Relaxed structures from a DFT study of the asymmetric 21.8° grain boundary (1 -5 3)/(1 -17 5) (Σ21) in CsCl-type RuAl

They can include metastable forms and reference structures, such as a clean host or a free molecule. Learned potentials proposed many of the starting structures, and made any amorphous part.

A form of the boundary (178 Al and 178 Ru atoms), relaxed in r2SCAN:
356
Lattice="11.1615 0 0.0032 5.5807 14.1498 0.003 -4.197 -3.0598 30.5699" pbc="T T T"
Ru 5.581 0 0
Ru 11.15 4.703 0.01
Al 2.373 3.757 0.241
Al 7.98 8.493 0.259
Al 13.558 13.225 0.259
Ru 4.779 2.814 0.439
Ru 15.949 12.28 0.526
Ru 10.374 7.554 0.57
Al 7.186 1.879 0.706
Al 12.762 6.583 0.768
Al 7.182 11.328 0.767
Ru 3.985 5.64 0.929
Ru 9.562 0.933 1.012
Ru 9.571 10.384 1.087
Al 6.39 4.713 1.171
Al 0.791 -0.006 1.27
Al 11.953 9.443 1.356
Ru 8.767 3.775 1.488
Ru 14.358 8.509 1.525
Ru 8.753 13.196 1.557
Al 5.606 7.538 1.662
Al 11.146 2.806 1.751
Al 11.156 12.261 1.835
Ru 2.36 1.868 2.001
Ru 7.984 6.615 1.992
Ru 13.559 11.333 2.051
Al 4.777 0.909 2.243
Al 10.348 5.677 2.297
Al 4.791 10.43 2.257
Ru 7.175 0 2.529
Ru 7.207 9.445 2.527
Ru 12.729 4.7 2.561
Al 3.977 3.767 2.667
Al 15.135 13.201 2.826
Ru 6.355 2.831 2.931
Al 9.589 8.503 2.857
Ru 12.001 7.496 3.091
Ru 6.395 12.264 3.055
Al 3.203 6.595 3.167
Al 8.743 1.922 3.264
Ru 5.565 5.669 3.404
Al 8.768 11.3 3.398
Ru 11.125 0.929 3.544
Al 7.95 4.754 3.724
Ru 11.179 10.372 3.661
Al 2.331 -0.046 3.847
Al 13.55 9.459 3.797
Ru 4.827 8.5 3.9
Ru 10.345 3.794 4.004
Ru 10.318 13.18 4.092
Al 7.213 7.559 4.223
Al 1.462 2.764 4.299
Al 12.776 12.292 4.327
Ru 3.869 1.88 4.414
Ru 9.549 6.629 4.624
Ru 4.016 11.305 4.628
Al 6.317 0.982 4.71
Al 6.433 10.355 4.736
Ru 3.04 4.7 4.924
Al 11.872 5.643 4.972
Ru 8.751 0.124 5.098
Al 5.534 3.803 5.072
Al 11.266 8.383 5.254
Ru 8.799 9.473 5.268
Al 5.523 13.181 5.261
Ru 7.846 2.945 5.516
Al 4.751 6.635 5.467
Al 10.25 1.996 5.728
Ru 7.864 12.219 5.876
Al 4.051 9.221 6.034
Al 10.364 11.365 5.986
Al 9.485 4.692 6.128
Ru 7.096 5.751 6.063
Al 3.9 0.015 6.223
Ru 12.906 10.458 6.197
Ru 1.364 0.802 6.273
Al 2.928 2.665 6.53
Ru 2.374 7.312 6.572
Ru 6.499 8.44 6.569
Ru 11.988 13.347 6.551
Ru 5.34 1.996 6.845
Ru 11.812 3.585 6.873
Al 14.502 12.697 6.941
Al 8.909 7.602 6.998
Ru 4.213 4.767 7.077
Ru 5.526 11.025 7.051
Al 7.859 1.412 7.42
Ru 10.956 6.167 7.448
Ru 10.911 9.215 7.466
Al 6.507 4.028 7.739
Ru 7.968 10.364 7.764
Al 4.648 7.04 7.983
Ru 6.365 13.106 8.024
Ru 10.442 1.189 8.104
Al 2.869 9.298 8.234
Al 12.456 11.696 8.337
Ru 8.843 3.92 8.352
Al 2.137 5.317 8.468
Al 5.539 0.237 8.578
Ru 7.057 6.567 8.578
Al 4.109 2.764 8.818
Ru 5.541 9.15 8.85
Al 11.998 7.717 9.006
Ru 3.883 11.468 9.035
Al 8.642 12.765 9.113
Ru 7.938 -0.252 9.203
Al 1.582 1.244 9.194
Al 10.149 10.449 9.255
Al 11.089 3.621 9.379
Ru 6.444 2.375 9.53
Ru 4.739 4.994 9.648
Al 9.449 6.162 9.577
Ru 3.127 7.422 9.815
Al 7.876 8.674 9.821
Ru 12.575 9.948 10.046
Al 6.287 11.25 9.976
Al -0.881 -0.453 10.126
Al 8.808 2.025 10.205
Ru 11.018 12.519 10.181
Ru 3.882 0.815 10.301
Ru 2.298 3.408 10.334
Al 7.167 4.63 10.447
Ru 11.85 5.82 10.523
Al 5.535 7.173 10.704
Ru 10.253 8.382 10.717
Al 3.873 9.643 10.88
Ru 8.573 10.907 10.936
Ru 1.487 -0.706 10.979
Ru -0.05 1.769 11.147
Al 13.45 12.15 11.063
Al 6.344 0.508 11.231
Ru 9.505 4.267 11.337
Al 4.719 3.037 11.396
Al 3.077 5.544 11.546
Ru 7.894 6.804 11.544
Al 12.636 8.016 11.734
Ru 6.267 9.345 11.755
Al 10.995 10.581 11.923
Ru 4.682 11.845 11.908
Al 3.835 -1.066 12.061
Ru 8.708 0.216 12.078
Al 2.284 1.485 12.16
Ru 7.134 2.732 12.265
Al 0.697 3.956 12.321
Ru 5.514 5.232 12.431
Al 10.26 6.475 12.483
Ru 3.887 7.744 12.62
Al 8.653 8.998 12.682
Ru 13.438 10.254 12.801
Al 7.045 11.561 12.86
Al -0.08 -0.1 12.973
Ru 11.854 12.775 12.974
Ru 4.695 1.14 13.121
Al 9.515 2.41 13.139
Ru 3.096 3.658 13.265
Al 7.907 4.93 13.327
Ru 1.48 6.151 13.45
Al 6.286 7.44 13.513
Ru 11.035 8.673 13.613
Al 4.67 9.961 13.695
Ru 9.432 11.202 13.792
Al 14.253 12.465 13.85
Ru 2.283 -0.405 13.931
Al 7.094 0.827 14.024
Ru 0.705 2.093 14.085
Al 5.493 3.34 14.193
Ru 10.268 4.605 14.263
Al 3.884 5.854 14.364
Ru 8.658 7.114 14.442
Al 2.268 8.363 14.545
Ru 7.052 9.638 14.615
Al 11.839 10.87 14.712
Ru 5.466 12.166 14.778
Al 4.685 -0.755 14.875
Ru 9.481 0.521 14.93
Al 3.1 1.781 15.03
Ru 7.888 3.034 15.108
Al 1.501 4.281 15.201
Ru 6.277 5.546 15.286
Al 11.053 6.812 15.371
Ru 4.666 8.059 15.464
Al 9.454 9.311 15.541
Ru 3.073 10.571 15.641
Al 7.869 11.847 15.696
Ru 7.088 -1.073 15.793
Al 0.715 0.223 15.86
Ru 5.502 1.455 15.956
Al 10.286 2.73 16.026
Ru 3.896 3.979 16.129
Al 8.67 5.239 16.207
Ru 2.286 6.488 16.308
Al 7.061 7.753 16.378
Ru 11.849 8.999 16.487
Al 5.46 10.266 16.548
Ru 10.271 11.498 16.641
Al -1.699 -1.372 16.722
Ru 3.122 -0.109 16.779
Al 7.884 1.132 16.877
Ru 1.519 2.42 16.959
Al 6.268 3.653 17.058
Ru 11.074 4.942 17.122
Al 4.647 6.163 17.245
Ru 9.458 7.435 17.307
Al 3.039 8.683 17.432
Ru 7.859 9.953 17.451
Ru 0.7 -1.682 17.597
Al 12.634 11.193 17.599
Al 5.509 -0.468 17.712
Ru -0.884 0.839 17.77
Al 3.901 2.095 17.889
Ru 8.667 3.349 17.951
Al 2.294 4.618 18.089
Ru 7.04 5.861 18.141
Al 11.857 7.137 18.25
Ru 5.42 8.36 18.307
Al 10.27 9.608 18.412
Ru 3.846 10.876 18.493
Al 8.719 12.159 18.51
Al 1.559 0.512 18.648
Ru 7.872 -0.753 18.663
Ru 6.287 1.748 18.817
Al -0.082 3.077 18.838
Ru 4.66 4.289 19.028
Al 9.477 5.549 19.026
Ru 3.049 6.826 19.234
Al 7.835 8.056 19.175
Al 6.21 10.585 19.34
Ru 12.604 9.324 19.425
Al -0.896 -1.057 19.509
Ru 3.981 0.186 19.635
Ru 11.067 11.799 19.592
Al 8.681 1.45 19.691
Ru 2.301 2.71 19.855
Al 7.019 3.92 19.868
Ru 0.704 5.273 20.048
Al 5.387 6.462 20.124
Ru 10.256 7.685 20.238
Ru 8.672 10.277 20.271
Ru 1.536 -1.426 20.391
Al 3.746 9.068 20.366
Al 13.435 11.546 20.446
Ru -0.021 1.145 20.525
Al 6.268 -0.157 20.595
Al 4.678 2.419 20.75
Ru 9.427 3.671 20.757
Ru 7.815 6.099 20.923
Al 3.105 4.931 20.995
Ru 6.11 8.718 21.042
Al 1.466 7.472 21.192
Al 2.405 0.643 21.316
Al 10.972 9.849 21.377
Ru 4.616 11.345 21.368
Al 3.912 -1.672 21.459
Ru 8.671 -0.375 21.536
Al 0.556 3.376 21.565
Ru 7.014 1.943 21.722
Al 8.445 8.329 21.753
Ru 5.497 4.526 21.993
Al 7.015 10.856 21.993
Al 10.417 5.776 22.103
Al 0.098 -0.603 22.234
Ru 3.712 7.173 22.219
Al -1.477 1.794 22.334
Ru 6.189 -2.013 22.548
Ru 2.112 9.903 22.468
Al 7.906 4.053 22.588
Ru 4.586 0.729 22.808
Al 6.047 7.064 22.832
Ru 1.643 1.877 23.106
Ru 1.598 4.926 23.124
Al 4.695 9.681 23.151
Ru 7.028 0.068 23.521
Ru 8.341 6.325 23.494
Al -1.948 -1.604 23.63
Al 3.645 3.491 23.574
Ru 0.742 7.508 23.698
Ru 7.214 9.097 23.727
Ru 0.566 -2.254 24.021
Ru 6.055 2.653 24.002
Ru 10.18 3.781 24
Al 9.626 8.428 24.041
Ru 11.19 10.291 24.298
Al 8.654 11.078 24.349
Ru -0.352 0.635 24.374
Al 3.069 6.401 24.443
Al 8.503 1.872 24.538
Ru 5.458 5.342 24.508
Al 2.19 -0.272 24.586
Ru 4.69 -1.126 24.695
Al 2.304 9.097 24.844
Al 7.803 4.458 25.104
Ru 4.708 8.147 25.055
Al 7.031 -2.088 25.31
Ru 3.755 1.62 25.304
Al 1.288 2.709 25.317
Al 7.02 7.289 25.499
Ru 3.803 10.969 25.474
Al 0.682 5.45 25.6
Ru 9.514 6.392 25.648
Al 6.121 0.738 25.835
Ru 8.538 -0.212 25.944
Ru 3.005 4.464 25.947
Al 6.237 10.111 25.862
Al -0.222 -1.199 26.244
Ru 8.685 9.213 26.157
Al 5.341 3.534 26.349
Al 11.092 8.329 26.272
Ru 2.236 -2.087 26.479
Ru 2.209 7.299 26.568
Ru 7.727 2.593 26.672
Al 10.223 11.139 26.724
Al -0.996 1.634 26.774
Al 4.604 6.339 26.847
Ru 1.375 0.721 26.911
Ru 1.429 10.164 27.027
Al 3.786 -0.207 27.173
Ru 6.989 5.424 27.167
Al 3.811 9.171 27.308
Al 9.351 4.498 27.404
Ru 6.159 -1.171 27.517
Ru 0.553 3.597 27.48
Ru 6.199 8.262 27.64
Al -2.581 -2.109 27.746
Al 2.965 2.59 27.714
Al 8.577 7.326 27.905
Ru 5.348 1.648 28.045
Ru -0.175 6.392 28.01
Ru 5.379 11.093 28.043
Al 7.763 0.662 28.314
Al 2.206 5.416 28.274
Al 7.777 10.184 28.328
Ru -1.005 -0.241 28.521
Ru 4.57 4.478 28.579
Ru 10.194 9.225 28.571
Al 1.398 -1.169 28.736
Al 1.408 8.286 28.821
Al 6.948 3.555 28.909
Ru 3.801 -2.103 29.014
Ru -1.804 2.584 29.046
Ru 3.787 7.317 29.083
Al 0.601 1.649 29.216
Al 11.763 11.099 29.302
Al 6.164 6.38 29.401
Ru 2.983 0.708 29.485
Ru 8.569 5.453 29.642
Ru 2.992 10.16 29.56
Al 5.372 -0.235 29.805
Al -0.208 4.51 29.804
Al 5.368 9.213 29.865
Ru -3.395 -1.187 30.046
Ru 2.18 3.539 30.002
Ru 7.775 8.279 30.133
Al -1.004 -2.132 30.313
Al 4.574 2.6 30.313
Al 10.181 7.336 30.33
Ru 1.405 6.39 30.561

A form of the boundary (176 Al and 176 Ru atoms), relaxed in r2SCAN:
352
Lattice="11.1615 0 -0.0012 5.5807 14.1498 0.0096 -4.2787 -3.1743 30.2584" pbc="T T T"
Ru 5.581 0 0
Ru 11.157 4.711 0.01
Al 2.369 3.777 0.24
Al 7.975 8.494 0.258
Al 13.554 13.213 0.261
Ru 4.768 2.834 0.451
Ru 15.939 12.276 0.529
Ru 10.377 7.563 0.573
Al 7.179 1.884 0.71
Al 12.75 6.598 0.796
Al 7.175 11.326 0.763
Ru 3.979 5.645 0.945
Ru 9.561 0.934 1.012
Ru 9.574 10.381 1.084
Al 6.396 4.716 1.164
Al 0.791 -0.006 1.261
Al 11.953 9.428 1.377
Ru 8.775 3.776 1.481
Ru 14.349 8.488 1.545
Ru 8.753 13.194 1.539
Al 11.164 2.82 1.732
Al 5.608 7.535 1.651
Al 11.155 12.234 1.835
Ru 2.373 1.871 1.991
Ru 8.001 6.614 1.979
Ru 13.546 11.316 2.061
Al 4.779 0.904 2.23
Al 10.372 5.692 2.29
Al 4.774 10.416 2.262
Ru 7.17 -0.02 2.51
Ru 7.203 9.442 2.511
Ru 12.734 4.718 2.556
Al 3.934 3.796 2.73
Al 9.587 8.498 2.846
Al 15.128 13.2 2.822
Ru 6.337 2.842 2.917
Ru 6.378 12.257 3.039
Al 3.16 6.566 3.239
Ru 11.98 7.526 3.185
Al 8.723 1.927 3.251
Ru 5.577 5.664 3.396
Al 8.758 11.31 3.363
Ru 11.129 0.952 3.517
Al 7.974 4.772 3.692
Ru 11.148 10.331 3.727
Al 2.322 -0.05 3.814
Al 13.528 9.44 3.834
Ru 4.817 8.47 3.889
Ru 10.35 3.801 3.975
Ru 10.311 13.168 4.072
Al 7.216 7.547 4.168
Al 1.502 2.824 4.274
Al 12.757 12.254 4.34
Ru 3.871 1.861 4.396
Ru 15.14 11.301 4.637
Al 6.321 0.967 4.654
Ru 9.592 6.7 4.673
Al 6.411 10.335 4.693
Al 11.927 5.628 4.926
Ru 8.726 0.122 5.069
Al 5.49 3.839 5.053
Ru 3.106 4.745 5.137
Al 5.513 13.193 5.211
Ru 8.765 9.423 5.287
Al 4.81 6.577 5.447
Ru 7.796 2.976 5.481
Al 11.256 8.446 5.573
Al 10.235 1.992 5.663
Ru 7.851 12.203 5.817
Al 10.349 11.359 5.942
Ru 7.258 5.796 6.042
Al 4.069 9.198 5.991
Al 9.516 4.648 6.072
Al 3.873 0.002 6.189
Ru 1.372 0.807 6.212
Ru 12.876 10.377 6.308
Ru 2.404 7.304 6.403
Al 2.954 2.7 6.492
Ru 6.538 8.359 6.534
Ru 11.968 13.328 6.524
Ru 5.338 1.996 6.755
Ru 11.848 3.564 6.833
Ru 5.511 10.991 6.979
Al 14.602 12.833 6.983
Ru 8.987 7.727 7.213
Ru 10.944 6.137 7.336
Al 7.83 1.44 7.356
Al 6.259 4.17 7.662
Ru 7.925 10.29 7.651
Al 4.603 6.85 7.909
Ru 6.294 13.102 7.928
Ru 10.368 1.174 8.007
Ru 8.681 3.951 8.247
Al 2.236 5.258 8.22
Al 2.986 9.256 8.169
Al 12.57 11.775 8.285
Al 5.504 0.251 8.5
Ru 6.984 6.519 8.52
Al 4.08 2.695 8.73
Al 11.917 7.855 8.659
Ru 5.482 9.076 8.737
Al 10.212 10.187 8.831
Al 8.617 12.672 8.895
Al 1.528 1.231 9.041
Ru 3.877 11.44 8.971
Ru 7.907 -0.22 9.134
Al 10.975 3.607 9.249
Ru 6.394 2.381 9.416
Ru 4.659 4.929 9.514
Al 9.39 6.108 9.475
Ru 3.028 7.361 9.637
Al 7.84 8.615 9.673
Ru 12.56 9.931 9.834
Al 6.282 11.183 9.854
Al -0.917 -0.479 10.024
Ru 10.951 12.423 9.953
Al 8.756 2.021 10.099
Ru 2.218 3.379 10.132
Ru 3.817 0.748 10.184
Ru 11.82 5.823 10.267
Al 7.085 4.608 10.352
Ru 10.206 8.305 10.51
Al 5.449 7.113 10.579
Ru 8.611 10.825 10.675
Ru 1.469 -0.755 10.807
Al 3.835 9.575 10.767
Al 13.404 12.124 10.937
Ru -0.099 1.737 11.01
Al 6.274 0.442 11.093
Ru 9.437 4.23 11.208
Al 4.648 2.988 11.274
Al 3.007 5.497 11.386
Ru 7.836 6.768 11.428
Al 12.571 7.977 11.538
Ru 6.233 9.291 11.604
Al 10.959 10.514 11.719
Ru 4.65 11.799 11.774
Al 3.808 -1.152 11.89
Ru 8.654 0.181 11.962
Al 2.222 1.452 12.012
Ru 7.073 2.669 12.138
Al 0.643 3.946 12.132
Ru 5.446 5.189 12.307
Al 10.234 6.423 12.295
Ru 3.821 7.689 12.474
Al 8.623 8.966 12.495
Ru 13.381 10.202 12.639
Al 7.044 11.502 12.656
Al -0.113 -0.143 12.815
Ru 11.799 12.714 12.815
Ru 4.634 1.086 12.973
Al 9.467 2.37 12.997
Ru 3.027 3.615 13.112
Al 7.846 4.877 13.185
Ru 1.43 6.113 13.283
Al 6.229 7.395 13.37
Ru 10.989 8.622 13.439
Al 4.625 9.91 13.537
Ru 9.4 11.145 13.623
Al 14.202 12.414 13.708
Ru 2.244 -0.459 13.765
Al 7.03 0.766 13.888
Ru 0.655 2.057 13.93
Al 5.429 3.291 14.052
Ru 10.222 4.563 14.102
Al 3.829 5.803 14.222
Ru 8.625 7.073 14.27
Al 2.217 8.314 14.387
Ru 7.018 9.596 14.446
Al 11.789 10.817 14.56
Ru 5.436 12.121 14.608
Al 4.631 -0.807 14.727
Ru 9.435 0.476 14.781
Al 3.043 1.734 14.88
Ru 7.84 2.978 14.954
Al 1.447 4.24 15.048
Ru 6.23 5.499 15.13
Al 11.013 6.758 15.213
Ru 4.621 8.019 15.306
Al 9.417 9.263 15.38
Ru 3.025 10.521 15.479
Al 7.829 11.805 15.533
Ru 7.024 -1.124 15.652
Al 0.671 0.18 15.701
Ru 5.442 1.401 15.815
Al 10.244 2.683 15.873
Ru 3.835 3.924 15.99
Al 8.632 5.194 16.038
Ru 2.238 6.434 16.159
Al 7.031 7.707 16.208
Ru 11.805 8.94 16.33
Al 5.431 10.232 16.372
Ru 10.217 11.456 16.496
Al -1.742 -1.417 16.552
Ru 3.06 -0.148 16.638
Al 7.836 1.087 16.723
Ru 1.471 2.375 16.821
Al 6.231 3.602 16.891
Ru 11.03 4.885 16.977
Al 4.615 6.12 17.075
Ru 9.433 7.382 17.148
Al 2.993 8.627 17.263
Ru 7.826 9.912 17.287
Ru 0.662 -1.717 17.445
Al 12.573 11.14 17.445
Al 5.417 -0.505 17.604
Ru -0.921 0.795 17.621
Al 3.837 2.031 17.765
Ru 8.639 3.308 17.786
Al 2.227 4.575 17.965
Ru 7.014 5.808 17.954
Al 11.818 7.051 18.128
Ru 5.387 8.328 18.122
Al 10.238 9.546 18.248
Ru 3.806 10.816 18.298
Al 8.652 12.149 18.37
Ru 7.81 -0.802 18.486
Al 1.502 0.483 18.541
Ru 6.228 1.707 18.656
Al -0.11 3.02 18.722
Ru 4.624 4.23 18.833
Al 9.453 5.5 18.874
Al 7.812 8.009 18.986
Ru 3.023 6.767 19.052
Al 6.186 10.556 19.167
Al -0.944 -1.127 19.323
Ru 12.56 9.26 19.251
Al 8.625 1.423 19.493
Ru 10.991 11.752 19.453
Ru 3.849 0.173 19.586
Ru 2.254 2.692 19.75
Al 7.011 3.884 19.682
Al 5.375 6.389 19.908
Ru 0.64 5.175 19.993
Ru 10.242 7.619 20.128
Ru 8.643 10.249 20.076
Al 3.704 8.977 20.161
Al 13.377 11.476 20.236
Ru 1.509 -1.426 20.307
Al 6.178 -0.186 20.407
Ru -0.1 1.067 20.426
Al 4.62 2.383 20.587
Ru 9.432 3.636 20.623
Ru 7.801 6.068 20.746
Al 3.071 4.89 20.785
Ru 6.067 8.616 20.844
Al 1.485 7.39 21.011
Ru 4.553 11.217 21.126
Al 10.932 9.766 21.219
Ru 8.583 -0.443 21.289
Al 3.843 -1.675 21.365
Al 2.249 0.81 21.429
Ru 6.978 1.921 21.523
Al 8.38 8.302 21.53
Al 0.543 3.142 21.601
Ru 5.476 4.478 21.74
Al 6.956 10.747 21.76
Al -0.109 -0.778 21.975
Al 10.224 5.739 22.04
Ru 3.779 7.046 22.013
Al 9.474 1.741 22.091
Ru 6.166 -2.105 22.332
Ru 2.092 9.823 22.253
Al 7.858 4.147 22.351
Ru 4.535 0.708 22.61
Al 6.201 6.827 22.599
Ru 1.516 4.86 22.924
Al 4.63 9.557 22.904
Ru 3.473 3.27 23.047
Al -2.142 -1.836 23.278
Ru 6.949 0.006 23.282
Ru 0.612 7.433 23.427
Ru 7.122 9.001 23.506
Ru 0.492 -2.33 23.736
Ru 5.922 2.638 23.726
Al 9.506 8.297 23.768
Ru 10.057 3.693 23.857
Ru -0.416 0.62 23.952
Ru 11.089 10.19 24.048
Al 8.587 10.995 24.072
Ru 5.202 5.201 24.219
Al 2.944 6.35 24.188
Al 2.112 -0.361 24.318
Al 8.391 1.8 24.269
Ru 4.61 -1.206 24.443
Al 2.225 9.005 24.597
Al 1.204 2.551 24.687
Al 7.65 4.42 24.813
Ru 4.664 8.022 24.779
Al 6.947 -2.196 25.05
Ru 3.696 1.575 24.974
Ru 9.354 6.252 25.123
Al 6.97 7.158 25.207
Ru 3.734 10.876 25.191
Al 0.533 5.369 25.335
Ru -2.68 -0.304 25.623
Al 6.05 0.663 25.567
Ru 2.869 4.297 25.587
Al 6.14 10.03 25.606
Al -0.297 -1.257 25.92
Ru 8.589 9.136 25.864
Al 10.958 8.173 25.986
Al 5.244 3.45 26.092
Ru 2.149 -2.171 26.188
Ru 2.11 7.196 26.286
Al -1.068 1.557 26.426
Ru 7.643 2.527 26.371
Al 10.139 11.047 26.446
Ru 1.312 0.667 26.533
Al 4.486 6.226 26.568
Ru 1.331 10.045 26.743
Al 3.703 -0.313 26.898
Ru 6.884 5.333 26.864
Al 9.301 4.432 27.021
Al 3.737 9.071 27.01
Ru 0.48 3.471 27.076
Ru 6.083 -1.26 27.221
Ru 6.124 8.155 27.343
Al -2.668 -2.203 27.438
Al 2.873 2.499 27.414
Al 8.526 7.201 27.53
Ru 5.257 1.555 27.749
Ru -0.274 6.279 27.704
Ru 5.291 11.017 27.751
Al 7.686 0.581 27.998
Al 2.088 5.305 27.971
Al 7.681 10.093 28.03
Ru -1.086 -0.318 28.199
Ru 4.459 4.383 28.282
Ru 10.087 9.126 28.269
Al 1.305 -1.237 28.425
Al 1.296 8.177 28.529
Al 6.852 3.462 28.61
Ru 3.707 -2.197 28.721
Ru 9.272 2.51 28.714
Ru 3.685 7.221 28.779
Al 0.507 1.57 28.883
Al 11.669 11.003 28.999
Al 6.065 6.281 29.096
Ru 2.887 0.616 29.176
Ru 2.899 10.063 29.249
Ru 8.481 5.352 29.315
Al 5.286 -0.329 29.497
Al -0.29 4.399 29.465
Al 5.281 9.113 29.55
Ru -3.478 -1.278 29.731
Ru 2.083 3.434 29.687
Ru 7.692 8.163 29.809
Al -1.094 -2.216 30
Al 4.486 2.503 30.002
Al 10.091 7.22 30.02
Ru 1.303 6.286 30.25
